Relaxed structures: amorphous Si54.5Al40.5Y5 oxynitride with 20% N

A learned potential made each cell by melting and quenching, and set its density. DFT then relaxed only the atoms.

A cell of the glass (Al13N10O40Si17Y), relaxed in r2SCAN:
81
Lattice="10.0616 0 0 0 10.0616 0 0 0 10.0616" pbc="T T T"
O 2.665 4.634 0.296
O 10.019 8.436 0.273
O 4.903 5.861 0.407
O 5.426 0.878 0.527
N 9.955 4.613 0.526
Al 6.281 6.968 0.512
N 9.065 0.98 0.612
Al 5.644 2.692 0.551
O 2.641 7.4 0.584
Si 1.32 3.695 0.696
O 6.045 8.717 0.962
N 7.372 3.366 1.174
Al 3.361 6.027 1.314
Y 9.592 6.644 1.637
Al 9.894 9.687 1.594
Si 8.208 1.861 1.739
O 7.343 6.295 1.705
O 4.541 3.288 1.75
Si 5.797 10.06 1.933
N 1.788 3.075 2.294
O 7.05 0.906 2.455
O 1.032 0.453 2.575
Al 7.207 4.724 2.581
Si 3.38 3.619 2.83
O 9.213 2.281 2.946
O 9.222 8.573 2.894
N 3.186 5.33 2.993
Si 0.757 1.934 3.111
O 8.88 4.877 3.066
O 4.859 9.727 3.166
O 2.915 7.801 3.72
O 0.705 6.191 3.772
Si 2.365 6.344 4.069
O 4.053 3.114 4.252
N 6.38 4.847 4.259
Si 9.455 5.411 4.437
Al 4.306 8.621 4.437
O 0.878 2.129 4.74
Al 9.092 8.502 4.678
O 8.393 6.693 4.823
O 5.713 7.546 4.761
Si 5.242 3.866 5.107
Si 6.672 6.33 5.145
O 0.551 8.473 5.529
O 9.634 4.286 5.563
N 2.26 6.333 5.829
O 8.012 9.362 5.762
Si 9.896 2.665 5.876
O 4.505 5 6.011
O 8.524 1.822 6.075
N 3.312 9.04 6.068
O 5.9 2.832 6.172
Si 1.91 8.029 6.22
Si 3.195 5.367 6.843
O 6.864 6.135 6.767
Si 8.022 0.466 6.876
O 4.019 1.497 7.323
O 0.585 2.494 7.28
Si 3.388 10.031 7.44
Si 5.566 2.15 7.622
O 2.817 4.008 7.7
N 6.562 0.704 7.85
O 9.012 7.333 7.894
O 1.607 8.01 7.925
O 9.27 0.132 8.015
Al 2.172 2.319 7.998
O 2.021 0.508 8.106
Si 7.595 6.656 8.104
O 3.686 6.213 8.191
Al 10.003 8.592 8.56
O 4.168 9.119 8.668
O 8.565 2.996 8.8
N 5.25 3.234 8.92
O 6.613 7.732 8.93
Al 3.034 7.698 9.014
Al 9.699 1.679 9.055
Al 4.093 4.643 9.187
Al 5.894 9.564 9.234
O 7.663 5.467 9.26
O 1.327 2.473 9.636
Si 8.456 4.124 9.914

A cell of the glass (Al12N10O40Si17Y2), relaxed in r2SCAN:
81
Lattice="10.0987 0 0 0 10.0987 0 0 0 10.0987" pbc="T T T"
N 9.959 0.851 0
Si 1.523 1.331 0.178
Al 5.034 2.53 0.499
O 3.041 6.191 0.516
Y 1.639 4.669 0.553
O 7.484 9.843 0.611
O 4.868 0.654 0.774
O 6.562 5.251 0.902
Si 7.632 3.856 1.117
O 6.585 2.643 1.198
Si 9.033 0.128 1.272
O 3.628 3.129 1.332
Al 6.023 9.748 1.805
N 1.911 1.143 1.859
N 0.026 8.964 1.855
O 5.613 8.08 2.129
O 0.365 6.082 2.32
Al 6.46 6.545 2.264
O 8.091 7.11 2.281
N 8.727 3.892 2.386
Si 9.607 7.479 2.528
O 8.56 0.975 2.552
Si 2.713 2.563 2.612
N 1.496 3.739 2.729
Si 1.43 9.777 2.658
O 2.596 8.734 2.969
Si 0.081 4.577 3.091
O 5.573 0.201 3.418
Al 8.148 2.446 3.409
O 6.475 2.696 3.736
O 5.724 5.834 3.685
O 3.819 2.134 3.813
O 0.766 0.124 4.097
Y 4.303 8.345 4.135
Si 5.385 1.649 4.213
O 9.674 7.746 4.228
N 9.721 4.873 4.716
Si 10.095 9.205 5.057
O 8.755 2.348 5.183
Si 5.784 5.745 5.321
Al 8.94 6.396 5.276
O 8.699 9.74 5.608
O 4.322 6.548 5.686
Si 9.775 3.565 5.808
N 7.198 6.566 5.773
N 5.956 1.331 5.88
O 4.046 9.529 5.907
O 1.177 3.149 6.039
Al 7.82 1.066 6.137
O 1.079 8.604 6.1
O 5.538 4.382 6.208
Si 4.705 0.579 6.787
O 9.536 6.884 6.974
O 3.645 1.882 7.1
Al 3.432 5.958 7.1
O 9.042 3.887 7.237
Al 4.601 3.401 7.303
Al 7.717 7.02 7.449
Al 1.938 2.558 7.494
O 3.062 4.279 7.454
Si 0.787 7.807 7.494
O 0.738 1.187 7.553
O 8.209 0.707 7.957
N 2.268 7.111 8.017
N 5.263 0.271 8.385
Si 9.818 0.388 8.445
O 7.498 5.555 8.471
O 7.179 8.223 8.457
O 0.042 8.877 8.47
O 4.648 6.237 8.56
Si 8.889 4.612 8.672
Al 6.969 9.822 8.879
O 5.258 3.529 9.034
Al 5.932 5.2 9.273
O 0.054 5.331 9.286
O 2.609 0.4 9.447
O 1.728 2.744 9.426
Si 3.378 7.077 9.355
Si 4.127 9.999 9.576
O 8.292 3.58 9.759
O 4.054 8.436 9.873

A cell of the glass (Al13N10O40Si17Y), relaxed in r2SCAN:
81
Lattice="10.0616 0 0 0 10.0616 0 0 0 10.0616" pbc="T T T"
O 8.195 4.784 0.258
Si 6.543 5.054 0.424
N 6.177 3.353 0.463
O 0.817 7.546 0.467
O 9.051 9.452 0.469
O 2.799 0.027 0.642
Al 2.536 8.411 0.834
O 2.12 5.238 1.031
O 8.779 1.905 1.131
O 3.643 2.612 1.099
Si 8.587 0.381 1.616
Al 8.169 3.41 1.634
O 6.447 6.09 1.635
Si 5.309 2.802 1.88
Al 2.842 3.991 1.909
O 7.094 10.008 1.996
O 4.558 4.294 2.536
O 3.027 8.019 2.471
O 9.205 4.392 2.669
O 5.007 1.444 2.769
O 6.798 3.075 2.821
O 9.414 0.261 3.042
Al 6.834 6.944 3.075
Al 5.943 0.021 3.22
N 1.834 3.779 3.384
O 5.549 8.263 3.379
O 8.362 7.601 3.477
Si 0.378 4.676 3.598
Si 3.947 7.87 3.745
Si 4.944 4.937 4.065
O 0.544 6.246 4.065
O 3.996 6.282 4.233
O 6.473 5.588 4.258
Al 6.411 2.505 4.451
Si 9.858 0.338 4.564
O 1.078 1.363 4.612
Si 9.478 7.356 4.604
O 6.427 0.717 4.817
Si 1.537 2.892 4.808
O 3.674 9.057 4.868
N 4.906 3.522 4.964
O 0.208 3.92 5.132
N 0.175 8.82 5.146
O 7.647 3.293 5.426
O 8.815 0.924 5.696
Al 7.637 5.007 5.849
N 8.792 6.527 5.958
N 2.462 3.081 6.253
Si 3.624 9.802 6.325
Al 7.281 0.305 6.369
O 4.341 1.199 6.402
Si 4.178 2.885 6.353
Y 1.315 5.325 6.655
Si 0.958 8.781 6.695
O 2.026 0.103 6.754
N 1.957 7.464 6.788
O 7.207 8.71 6.848
Al 8.556 2.609 6.882
O 6.491 6.055 6.913
Si 7.756 7.249 7.137
O 3.92 5.984 7.327
O 4.195 8.772 7.442
Al 1.625 1.852 7.504
O 0.038 2.343 7.528
O 8.33 4.332 7.51
O 7.171 1.609 7.625
N 5.059 3.563 7.684
Si 5.273 5.234 7.81
Si 3.277 7.449 7.852
O 0.005 9.015 7.953
N 0.762 5.431 8.736
O 8.41 7.012 8.659
Al 5.956 2.349 8.83
Al 9.055 5.216 8.844
O 2.491 1.944 8.941
O 5.762 5.724 9.259
O 4.941 1.108 9.484
N 3.024 7.264 9.496
Al 9.604 8.288 9.461
Si 1.687 6.212 9.891
Si 3.45 1.328 10.047

A cell of the glass (Al12N10O40Si17Y2), relaxed in r2SCAN:
81
Lattice="10.0987 0 0 0 10.0987 0 0 0 10.0987" pbc="T T T"
O 0.54 9.006 0.123
Si 7.732 5.201 0.225
O 9.951 1.959 0.446
O 1.613 6.491 0.428
O 4.32 7.057 0.454
Al 1.698 1.971 0.68
O 2.176 3.711 0.796
O 7.056 0.865 0.95
Si 3.831 3.82 0.946
O 4.578 2.397 0.96
Al 6.323 2.46 0.987
Si 1.057 7.815 1.113
O 7.434 8.474 1.508
O 4.893 9.308 1.501
Si 3.997 7.967 1.743
Si 6.429 9.704 1.79
N 7.544 5.741 1.886
O 9.831 7.4 1.975
N 2.373 8.472 1.999
O 2.15 1.117 2.081
O 4.362 4.681 2.174
Si 8.223 7.277 2.316
Y 8.934 1.651 2.456
O 7.096 3.017 2.475
O 9.958 3.476 2.939
Si 2.151 9.875 3
O 4.51 7.144 3.075
O 6.429 0.15 3.325
Al 6.989 4.606 3.252
Si 4.271 5.583 3.523
N 0.531 9.882 3.705
O 2.702 5.361 3.933
N 8.293 7.789 3.943
O 3.415 9.79 4.118
Al 5.084 0.496 4.441
Si 9.865 8.412 4.35
Si 9.638 3.688 4.489
N 5.571 5.018 4.487
O 8.217 4.588 4.611
N 0.992 7.4 4.837
O 9.288 2.131 4.957
Si 1.6 5.863 5.031
N 4.614 2.045 5.178
Al 0.172 0.717 5.343
Al 7.487 8.55 5.414
N 0.651 4.449 5.559
Al 5.136 3.659 5.716
O 9.14 9.378 5.661
O 6.116 9.701 5.803
O 1.721 0.981 6.116
Al 7.465 5.396 6.101
O 2.627 6.197 6.282
Y 2.571 8.641 6.266
Al 3.305 1.75 6.418
O 7.133 7.13 6.463
O 6.562 3.992 6.821
O 3.638 3.76 6.878
O 8.818 5.228 7.229
O 4.095 0.315 7.277
Si 0.098 4.435 7.252
Si 5.738 0.117 7.405
Si 2.97 5.151 7.508
O 1.213 8.569 7.741
O 6.545 1.459 7.859
O 9.424 2.918 7.95
Al 7.332 2.998 8.077
O 4.095 6.226 8.087
N 1.444 4.768 8.233
O 9.559 0.374 8.34
Al 7.214 7.562 8.259
O 6.132 8.943 8.294
O 8.839 7.954 8.601
Si 10.077 8.931 8.687
Si 0.095 1.729 8.899
O 1.709 1.758 9.004
N 6.66 6.137 9.306
Si 4.962 6.057 9.469
O 4.42 4.54 9.739
O 7.16 3.551 9.848
Al 0.967 5.011 10.012
O 9.314 5.017 10.039

A cell of the glass (Al13N10O40Si17Y), relaxed in r2SCAN:
81
Lattice="10.0616 0 0 0 10.0616 0 0 0 10.0616" pbc="T T T"
Si 3.145 0.458 0.17
O 3.927 1.896 0.168
N 7.422 8.429 0.396
O 1.932 4.032 0.527
O 5.158 6.572 0.634
N 4.176 9.121 0.623
Si 0.756 5.04 0.869
Al 3.524 3.531 0.959
O 0.396 8.976 1.021
Si 8.766 9.305 1.017
O 2.229 0.678 1.468
O 8.525 0.833 1.52
O 9.474 4.379 1.512
Si 7.893 4.77 1.493
Al 6.575 7.254 1.533
Al 6.905 1.788 1.811
O 6.987 3.534 1.886
O 1.243 6.092 2.049
O 5.545 0.744 2.324
Si 4.806 9.399 2.291
O 7.46 6.062 2.464
Al 1.563 9.556 2.491
O 3.848 3.813 2.603
O 8.561 8.825 2.719
O 5.759 8.172 2.8
Al 8.861 0.437 3.239
O 3.468 9.285 3.352
O 7.688 1.687 3.581
Si 0.897 6.424 3.578
O 1.163 8.1 3.677
N 0.575 0.478 3.88
O 1.498 3.125 4.056
Al 3.004 4.004 4.055
O 9.566 6.162 4.238
O 2.139 5.764 4.449
Y 7.816 7.349 4.415
Si 0.82 1.973 4.908
Si 0.55 9.126 4.915
Si 7.731 2.185 5.126
Al 3.502 8.878 5.11
O 9.341 2.155 5.402
O 9.163 8.799 5.411
N 7.195 3.665 5.635
N 3.919 4.469 5.616
O 6.88 0.99 5.798
Si 2.977 5.838 5.927
O 6.292 6.273 5.897
O 1.872 9.209 5.856
Al 5.667 4.572 5.985
N 3.833 7.311 5.972
O 6.065 8.779 6.066
O 4.133 0.106 6.203
O 1.684 1.705 6.226
Si 5.379 7.418 6.615
Si 5.782 0.32 6.766
Al 2.55 0.489 7.048
O 1.929 5.818 7.175
Si 7.732 3.822 7.257
O 8.832 4.954 7.537
O 5.236 1.562 7.731
O 6.219 4.42 7.802
O 8.183 2.455 7.94
O 6.867 9.786 8.121
O 8.237 7.329 8.151
O 0.829 8.073 8.159
N 5.522 7.441 8.411
Si 1.521 6.683 8.499
N 2.294 0.195 8.813
Si 7.099 8.276 8.801
Al 7.844 1.09 8.906
Si 8.797 5.921 8.85
Al 5.282 2.434 9.213
O 2.928 6.966 9.328
Al 0.73 9.404 9.259
Al 5.866 5.367 9.366
O 9.151 10.06 9.357
N 0.332 5.913 9.501
O 4.781 4.065 9.812
Si 4.31 7.658 9.775
O 6.676 1.742 10.045
N 7.599 5.425 9.977

A cell of the glass (Al12N10O40Si17Y2), relaxed in r2SCAN:
81
Lattice="10.0987 0 0 0 10.0987 0 0 0 10.0987" pbc="T T T"
O 0.24 5.738 0.297
Al 4.413 7.086 0.353
N 2.998 5.743 0.53
O 7.723 4.091 0.69
O 5.712 5.919 0.659
O 9.189 1.915 0.803
O 8.944 8.043 1.021
N 3.445 2.947 1.088
Si 1.516 6.115 1.234
Si 4.029 1.347 1.338
Al 0.422 8.877 1.403
Si 6.718 5.072 1.486
O 4.67 8.39 1.589
O 1.461 7.581 1.873
O 2.861 0.546 2.14
N 5.458 1.017 2.41
Si 9.571 1.583 2.404
Al 2.302 3.546 2.444
O 7.683 6.048 2.406
Si 8.131 7.647 2.36
O 6.004 3.925 2.493
O 1.305 5.03 2.516
N 0.077 0.06 2.619
O 7.069 8.817 2.563
Si 5.497 9.223 2.679
O 0.884 2.424 2.881
Si 6.412 2.317 2.974
N 8.139 2.105 3.293
Al 1.674 0.624 3.461
O 9.165 7.588 3.634
O 3.558 3.784 3.675
Y 9.99 5.48 4.182
O 5.157 8.797 4.223
Al 5.073 4.425 4.365
O 6.244 2.925 4.575
O 5.285 6.123 4.556
O 2.674 1.475 4.866
Si 7.926 2.584 4.964
Al 9.732 8.631 4.988
O 1.068 9.698 4.97
Al 2.867 3.192 5.169
O 1.408 4.113 5.23
Si 5.107 7.56 5.322
N 8.812 3.933 5.579
O 0.345 7.058 5.705
O 8.411 9.309 5.867
O 4.228 3.913 6.046
O 3.668 7.797 6.051
Al 1.92 0.547 6.181
N 7.8 1.759 6.407
Al 0.347 3.537 6.48
O 6.172 7.618 6.559
O 1.04 1.941 6.94
Si 7.814 0.188 7.015
Al 7.89 3.439 7.241
Si 0.581 6.736 7.299
Si 4.921 3.674 7.523
O 6.406 4.246 7.482
O 0.5 5.076 7.49
O 2.553 9.711 7.496
Si 3.22 8.177 7.591
O 4.834 2.083 7.764
N 6.251 9.967 7.773
O 2.015 7.135 7.875
O 9.528 7.36 8.14
Si 6.032 8.265 8.097
O 8.854 0.078 8.309
N 9.075 3.263 8.651
O 4.05 4.341 8.679
N 4.467 7.905 8.725
Si 5.591 1.067 8.783
Y 0.575 1.222 9.026
O 7.216 7.951 9.123
Al 0.23 4.549 9.177
Al 8.907 8.523 9.259
O 6.805 1.935 9.547
O 1.631 3.52 9.472
O 0.488 9.382 9.851
O 4.522 0.739 9.977
Si 8.113 2.777 9.957
Si 3.115 4.144 9.981
